Relaxed structures from a DFT study of a C dangling bond (backed by three Si) near the interface of SiO2 on the polar faces of 4H-SiC

They can include metastable forms and reference structures, such as a clean host or a free molecule. Learned potentials proposed many of the starting structures, and made any amorphous part.

A reaction's end (C91FH7O63Si120), relaxed in HSE06:
282
Lattice="11.0972 0 0 -0.4268 11.089 0 -0.8096 0.6209 25.9901" pbc="T T T"
C 4.057 4.645 0.508
C 3.165 7.636 0.624
C 7.961 1.06 0.744
C 4.937 1.641 0.663
C 0.969 5.309 0.734
C 6.16 6.874 0.714
C 8.278 9.046 0.707
C 10.85 0.128 0.775
C 1.885 2.392 0.774
C 10.008 3.068 0.809
C 7.029 3.901 0.794
C 9.181 6.073 0.821
C 5.303 9.828 0.794
C 2.314 10.573 0.765
C 0.183 8.297 0.866
Si 3.628 2.908 1.241
Si 2.75 5.863 1.175
Si 5.734 5.141 1.301
Si 4.876 8.095 1.336
Si 7.032 10.34 1.28
Si 1.458 0.673 1.393
Si 6.595 2.186 1.367
Si 0.605 3.587 1.399
Si 8.731 4.329 1.411
Si 7.856 7.334 1.358
Si 1.923 8.838 1.374
Si 9.964 9.533 1.407
Si 4.033 11.054 1.371
Si 9.631 1.379 1.509
Si -0.234 6.566 1.472
C 2.749 5.852 3.13
C 6.593 2.16 3.25
C 3.62 2.906 3.169
C 5.726 5.12 3.202
C 7.876 7.329 3.241
C 4.876 8.08 3.222
C 7.034 10.321 3.199
C 4.033 11.043 3.25
C 1.468 0.676 3.271
C 9.601 1.396 3.344
C 0.618 3.616 3.276
C 8.733 4.365 3.28
C -0.223 6.577 3.314
C 1.906 8.813 3.252
C 10 9.53 3.279
Si 2.341 4.133 3.828
Si 4.447 6.349 3.829
Si 6.59 8.58 3.84
Si 6.169 0.436 3.869
Si 3.185 1.187 3.864
Si 0.21 1.902 3.931
Si 8.296 2.64 3.901
Si 5.308 3.396 3.85
Si 10.442 4.846 3.908
Si 7.435 5.603 3.862
Si 1.5 7.077 3.863
Si 9.578 7.812 3.901
Si 3.611 9.316 3.877
Si 0.62 10.037 3.893
Si 8.722 10.761 3.911
C 5.312 3.387 5.749
C 2.344 4.131 5.738
C 4.452 6.349 5.731
C 6.589 8.571 5.739
C 6.169 0.422 5.759
C 3.184 1.179 5.765
C 0.2 1.902 5.802
C 8.296 2.637 5.779
C 10.442 4.853 5.781
C 7.44 5.602 5.751
C 1.494 7.078 5.754
C 9.584 7.813 5.779
C 3.608 9.31 5.767
C 0.621 10.035 5.783
C 8.722 10.76 5.787
Si 1.482 0.674 6.41
Si 9.578 1.401 6.392
Si 6.584 2.142 6.382
Si 3.613 2.898 6.391
Si 0.641 3.633 6.387
Si 8.726 4.366 6.379
Si 5.728 5.117 6.364
Si 2.763 5.848 6.388
Si -0.216 6.583 6.377
Si 7.862 7.333 6.367
Si 4.885 8.072 6.375
Si 1.908 8.803 6.396
Si 10.01 9.537 6.406
Si 7.013 10.283 6.401
Si 4.037 11.032 6.396
C 5.725 5.117 8.245
C -0.212 6.586 8.25
C 7.861 7.337 8.24
C 1.479 0.675 8.296
C 9.577 1.395 8.261
C 6.58 2.13 8.262
C 3.614 2.89 8.288
C 0.645 3.632 8.262
C 8.73 4.362 8.254
C 2.759 5.846 8.282
C 4.886 8.068 8.268
C 1.907 8.801 8.283
C 10.011 9.54 8.286
C 7.013 10.284 8.29
C 4.034 11.026 8.29
Si 6.99 3.862 8.838
Si 9.162 6.119 8.827
Si 7.874 0.922 8.919
Si 4.882 1.656 8.943
Si 1.91 2.405 8.928
Si 10.04 3.109 8.852
Si 4.034 4.612 8.92
Si 1.053 5.35 8.914
Si 6.163 6.835 8.891
Si 3.189 7.57 8.919
Si 0.198 8.305 8.905
Si 8.296 9.05 8.906
Si 5.308 9.788 8.925
Si 2.332 10.527 8.919
Si -0.664 11.271 8.912
C 10.052 3.095 10.71
C 6.982 3.849 10.686
C 9.162 6.123 10.673
C 7.877 0.925 10.826
C 1.908 2.412 10.83
C 4.038 4.611 10.824
C 1.052 5.344 10.819
C 6.165 6.832 10.785
C 3.193 7.569 10.821
C 0.194 8.297 10.791
C 8.295 9.047 10.797
C 5.309 9.786 10.826
C 2.327 10.526 10.804
C -0.669 11.276 10.8
C 4.879 1.652 10.869
Si 8.732 4.356 11.092
Si 1.471 0.677 11.408
Si 5.771 5.094 11.389
Si -0.258 6.562 11.397
Si 7.882 7.3 11.388
Si 1.897 8.8 11.419
Si 10.013 9.544 11.396
Si 7.02 10.281 11.441
Si 9.586 1.427 11.456
Si 6.605 2.166 11.452
Si 3.6 2.903 11.501
Si 0.603 3.623 11.457
Si 2.764 5.845 11.453
Si 4.901 8.061 11.465
Si 4.021 10.999 11.481
C 8.738 4.337 12.814
C 1.475 0.677 13.263
C 5.817 5.08 13.267
C -0.285 6.53 13.295
C 7.901 7.267 13.28
C 1.878 8.795 13.291
C 10.016 9.556 13.263
C 7.02 10.278 13.327
C 9.581 1.45 13.431
C 6.62 2.176 13.382
C 0.562 3.624 13.406
C 2.784 5.858 13.355
C 4.919 8.053 13.403
C 4.018 10.979 13.402
C 3.581 2.921 13.46
Si 10.193 4.79 13.843
Si 7.638 5.435 13.79
Si 9.596 7.812 13.843
Si 8.355 2.88 13.873
Si 4.555 6.296 13.92
Si 1.421 7.07 13.892
Si 0.617 10.044 13.88
Si 8.728 10.771 13.931
Si 6.169 0.426 13.964
Si 3.16 1.146 13.96
Si 0.223 1.871 13.991
Si 5.348 3.413 13.959
Si 2.244 4.195 14.038
Si 6.664 8.524 13.958
Si 3.555 9.212 14.033
C 8.719 4.405 15.131
H 1.262 7.141 15.339
O 4.791 6.158 15.547
O 9.54 7.937 15.472
O 0.669 10.21 15.523
O 6.063 0.43 15.579
O 2.949 1.025 15.589
O 0.425 1.653 15.65
O 5.511 3.626 15.588
O 6.992 8.553 15.587
O 3.325 8.93 15.649
O 8.734 10.502 15.56
O 1.984 4.482 15.651
Si 8.486 8.992 16.125
Si 1.526 0.539 16.214
H 8.702 4.445 16.216
Si 5.178 4.909 16.516
Si 6.214 0.732 17.143
H 10.39 1.756 17.083
Si 2.39 5.128 17.089
O 2.434 6.742 17.084
Si 3.072 8.236 17.108
O 7.444 1.757 17.324
O 3.869 4.564 17.395
O 4.88 1.444 17.734
O 6.258 5.269 17.654
O 8.745 8.922 17.692
O 4.526 8.175 17.796
O 1.216 11.483 17.813
O 10.011 1.531 17.941
O 6.059 10.39 17.86
O 2.074 9.088 18.054
O 1.495 4.576 18.316
Si 8.6 2.134 18.386
O 8.699 3.755 18.514
Si 5.569 9.057 18.642
O 8.931 6.453 18.711
Si 8.382 7.963 18.937
Si 1.468 10.308 18.928
O 6.772 8.061 19.049
Si 4.535 2.201 19.128
O 2.971 2.577 19.243
Si 5.859 5.023 19.247
O 5.456 3.473 19.404
Si 8.677 5.048 19.491
Si 1.87 3.682 19.63
O 0.058 10.003 19.642
H 4.812 5.924 19.719
O 8.173 1.426 19.776
O 4.852 9.547 19.989
O 7.2 5.206 20.133
O 0.511 2.986 20.165
O 2.498 10.646 20.151
O 4.944 1.152 20.276
O 9.056 8.559 20.262
O 9.762 4.817 20.656
Si 4.044 10.756 20.664
Si -0.999 9.657 20.813
O 2.439 4.607 20.86
Si 8.671 1.125 21.277
Si -0.523 3.563 21.285
O 9.242 10.937 21.309
O 9.543 2.417 21.732
O 1.04 6.634 21.718
O -0.205 8.984 22.054
O 7.342 0.901 22.198
Si 1.655 5.198 22.155
O 4.498 10.676 22.216
O 0.417 4.169 22.475
Si 0.236 7.601 22.739
Si 5.61 11.516 23.059
O 10.004 6.787 23.226
O 2.544 5.437 23.486
O 5.226 1.573 23.826
O 1.283 7.842 23.948
O 8.822 4.484 24.125
O 9.755 2.083 24.349
O 4.183 3.715 24.271
O 5.058 6.034 24.314
O 3.979 8.266 24.302
O 6.705 8.259 24.308
O 2.336 10.128 24.333
O 8.658 10.48 24.323
O 6.123 10.642 24.305
O -0.005 11.346 24.325
O 2.644 1.603 24.389
Si 9.595 5.891 24.494
Si 3.685 5.18 24.607
Si 4.101 2.212 24.765
Si 5.334 7.544 24.836
Si 2.457 8.579 24.754
Si 7.315 9.706 24.839
Si 1.487 11.35 24.908
Si 9.624 11.673 24.894
Si 8.783 3.154 25.073
O -0.098 5.668 25.318
O 7.438 2.164 25.361
O 8.54 6.746 25.381
F -0.632 8.866 25.434
H 0.99 3.02 25.67
H 6.253 4.508 25.69
H 4.465 10.458 25.691
